Relaxed structures: monolayer GaSe on PtTe

The learned potential PET-MAD placed the sheet on the contact. DFT then relaxed the sheet and the contact's outer planes.

The sheet on a slab of the contact (Ga26Pt48Se26Te48), relaxed in r2SCAN+rVV10:
148
Lattice="-3.7502 12.9912 0 -9.3756 -9.7434 0 0 0 33.3884" pbc="T T F"
Te -6.25 -6.496 7.114
Te -9.063 -3.789 7.114
Te -5.313 -2.707 7.114
Te -1.563 -1.624 7.114
Te -8.126 0 7.114
Te -4.375 1.083 7.114
Te -0.625 2.165 7.114
Te -10.938 2.707 7.114
Te -7.188 3.789 7.114
Te -3.438 4.872 7.114
Te -6.25 7.578 7.114
Te -2.5 8.661 7.114
Pt -8.438 -5.954 8.398
Pt -4.688 -4.872 8.398
Pt -7.5 -2.165 8.398
Pt -3.75 -1.083 8.398
Pt 0 0 8.398
Pt -10.313 0.541 8.398
Pt -6.563 1.624 8.398
Pt -2.813 2.707 8.398
Pt -9.376 4.33 8.398
Pt -5.625 5.413 8.398
Pt -1.875 6.496 8.398
Pt -4.688 9.202 8.398
Pt -7.813 -8.12 9.892
Pt -6.875 -4.33 9.892
Pt -3.125 -3.248 9.892
Pt -9.688 -1.624 9.892
Pt -5.938 -0.541 9.892
Pt -2.188 0.541 9.892
Pt -8.751 2.165 9.892
Pt -5 3.248 9.892
Pt -1.25 4.33 9.892
Pt -7.813 5.954 9.892
Pt -4.063 7.037 9.892
Pt -3.125 10.826 9.892
Te -6.25 -6.496 11.186
Te -9.063 -3.789 11.186
Te -5.313 -2.707 11.186
Te -1.563 -1.624 11.186
Te -8.126 0 11.186
Te -4.375 1.083 11.186
Te -0.625 2.165 11.186
Te -10.938 2.707 11.186
Te -7.188 3.789 11.186
Te -3.438 4.872 11.186
Te -6.25 7.578 11.186
Te -2.5 8.661 11.186
Te -4.681 -4.86 13.925
Te -11.243 -3.26 13.938
Te -7.491 -2.152 13.93
Te -3.739 -1.076 13.948
Te -10.314 0.535 13.93
Te -6.573 1.628 13.939
Te -9.392 4.335 13.934
Te -5.632 5.402 13.93
Te -4.673 9.191 13.933
Te -8.436 -5.943 13.955
Te -2.814 2.706 13.966
Te -13.121 3.247 13.961
Pt -6.86 -4.314 15.227
Pt -9.682 -1.63 15.23
Pt -5.927 -0.53 15.237
Pt -12.496 1.073 15.239
Pt -8.766 2.172 15.229
Pt -5.011 3.247 15.242
Pt -7.822 5.962 15.211
Pt -4.063 7.017 15.221
Pt -6.856 9.743 15.222
Pt -7.818 -8.108 15.251
Pt -10.624 -5.416 15.257
Pt -2.18 0.543 15.261
Pt -6.243 -6.476 16.728
Pt -9.044 -3.793 16.736
Pt -5.282 -2.7 16.725
Pt -8.124 0.009 16.722
Pt -10.951 2.713 16.742
Pt -7.209 3.809 16.722
Pt -3.449 4.863 16.745
Pt -6.25 7.568 16.712
Pt -2.506 8.633 16.722
Pt -5.306 11.354 16.745
Pt -9.999 -7.575 16.772
Pt -4.371 1.092 16.754
Te -8.415 -5.952 18.032
Te -11.236 -3.271 18.002
Te -7.471 -2.153 17.979
Te -3.738 -1.072 18.026
Te -0.012 -0.012 18.04
Te -10.328 0.526 17.974
Te -6.577 1.653 17.992
Te -2.813 2.715 18.05
Te -9.396 4.346 18.009
Te -5.641 5.415 18.019
Te -8.419 8.127 18.014
Te -4.69 9.173 18.01
Se -9.989 -5.652 21.548
Se -2.473 0.824 21.535
Se -6.229 -5.667 21.556
Se -8.121 -2.418 21.613
Se -4.362 -2.431 21.568
Se -9.957 0.843 21.625
Se -6.218 0.808 21.598
Se -11.827 4.088 21.554
Se -8.074 4.073 21.576
Se -4.348 4.08 21.551
Se -6.223 7.336 21.551
Se -2.484 7.356 21.59
Se -4.339 10.593 21.566
Ga -8.108 -4.6 22.733
Ga -2.48 -1.332 22.714
Ga -11.849 1.935 22.743
Ga -4.334 1.914 22.719
Ga -0.598 1.915 22.694
Ga -9.957 5.164 22.725
Ga -6.209 5.174 22.725
Ga -2.482 5.17 22.722
Ga -8.103 8.398 22.726
Ga -4.366 8.43 22.735
Ga -6.223 -1.353 22.757
Ga -9.986 -1.327 22.774
Ga -8.074 1.922 22.765
Ga -2.476 -1.333 25.15
Ga -0.597 1.917 25.133
Ga -8.103 -4.59 25.164
Ga -9.981 -1.328 25.198
Ga -6.222 -1.345 25.184
Ga -11.848 1.928 25.172
Ga -8.084 1.921 25.19
Ga -4.34 1.915 25.153
Ga -9.963 5.166 25.158
Ga -6.215 5.171 25.159
Ga -2.48 5.169 25.156
Ga -8.1 8.404 25.159
Ga -4.359 8.422 25.167
Se -9.984 -5.67 26.311
Se -6.224 -5.664 26.324
Se -8.102 -2.427 26.336
Se -4.338 -2.424 26.326
Se -9.973 0.846 26.339
Se -6.206 0.828 26.332
Se -2.464 0.833 26.307
Se -11.849 4.098 26.314
Se -8.089 4.093 26.331
Se -4.347 4.078 26.317
Se -6.226 7.33 26.328
Se -2.49 7.328 26.331
Se -4.351 10.588 26.323
